Relaxed structures: F-43m YNiBi(110) on P63/mmc MoTe2(0001)

3 cells of YNiBi(110) on 8 of MoTe2(0001), with [001] along [1-100]; the film is strained by +4.0% and −4.5% in the plane and −0.1% along its normal. The learned potential PET-MAD placed the film on the substrate, for up to three pairs of terminations. DFT then relaxed up to 6 Å on each side of the interface, with the rest of the substrate held and the rest of the film rigid, and the same atoms of each slab alone.

The strained slab of F-43m YNiBi(110) alone (30 Bi, 30 Ni and 30 Y atoms), relaxed in r2SCAN+rVV10:
90
Lattice="0 6.1415 0 -14.1833 0 0 0 0 34.56" pbc="T T F"
Bi -10.629 0.771 6.88
Bi -5.901 0.771 6.88
Bi -1.173 0.771 6.88
Y -10.629 3.848 7.182
Y -5.901 3.848 7.182
Y -1.174 3.848 7.182
Ni -12.993 5.39 7.242
Ni -8.265 5.39 7.242
Ni -3.537 5.39 7.242
Y -12.993 0.696 9.302
Y -8.265 0.696 9.302
Y -3.537 0.696 9.302
Ni -10.629 2.273 9.338
Ni -5.901 2.273 9.338
Ni -1.173 2.273 9.338
Bi -12.993 3.748 9.349
Bi -8.265 3.748 9.349
Bi -3.537 3.748 9.349
Bi -10.629 0.702 11.595
Bi -5.901 0.702 11.595
Bi -1.173 0.702 11.595
Y -10.629 3.788 11.61
Y -5.901 3.788 11.61
Y -1.173 3.788 11.61
Ni -12.993 5.296 11.61
Ni -8.265 5.296 11.61
Ni -3.537 5.296 11.609
Y -12.992 0.708 13.867
Y -8.264 0.708 13.867
Y -3.537 0.708 13.867
Ni -10.628 2.227 13.867
Ni -5.9 2.227 13.867
Ni -1.173 2.227 13.867
Bi -12.992 3.763 13.867
Bi -8.264 3.763 13.867
Bi -3.537 3.763 13.867
Bi -10.628 0.692 16.138
Bi -5.901 0.692 16.138
Bi -1.173 0.692 16.138
Y -10.628 3.779 16.137
Y -5.901 3.779 16.137
Y -1.173 3.779 16.137
Ni -12.992 5.298 16.137
Ni -8.264 5.298 16.137
Ni -3.537 5.298 16.137
Y -12.992 0.708 18.408
Y -8.264 0.708 18.408
Y -3.537 0.708 18.408
Ni -10.628 2.227 18.408
Ni -5.9 2.227 18.408
Ni -1.173 2.227 18.408
Bi -12.992 3.763 18.408
Bi -8.264 3.763 18.408
Bi -3.537 3.763 18.408
Bi -10.628 0.692 20.679
Bi -5.901 0.692 20.679
Bi -1.173 0.692 20.679
Y -10.628 3.779 20.679
Y -5.901 3.779 20.679
Y -1.173 3.779 20.679
Ni -12.992 5.298 20.679
Ni -8.264 5.298 20.679
Ni -3.537 5.298 20.679
Y -12.992 0.708 22.95
Y -8.264 0.708 22.95
Y -3.537 0.708 22.95
Ni -10.628 2.227 22.95
Ni -5.9 2.227 22.95
Ni -1.173 2.227 22.95
Bi -12.992 3.763 22.95
Bi -8.264 3.763 22.95
Bi -3.537 3.763 22.95
Bi -10.631 0.684 25.215
Bi -5.903 0.684 25.215
Bi -1.176 0.684 25.215
Y -10.63 3.777 25.246
Y -5.902 3.777 25.246
Y -1.174 3.777 25.246
Ni -12.993 5.292 25.232
Ni -8.265 5.292 25.232
Ni -3.538 5.292 25.232
Ni -10.632 2.348 27.332
Ni -5.905 2.348 27.332
Ni -1.177 2.348 27.332
Y -12.995 0.725 27.415
Y -8.267 0.725 27.415
Y -3.54 0.725 27.415
Bi -12.992 3.77 27.64
Bi -8.265 3.77 27.64
Bi -3.537 3.77 27.64
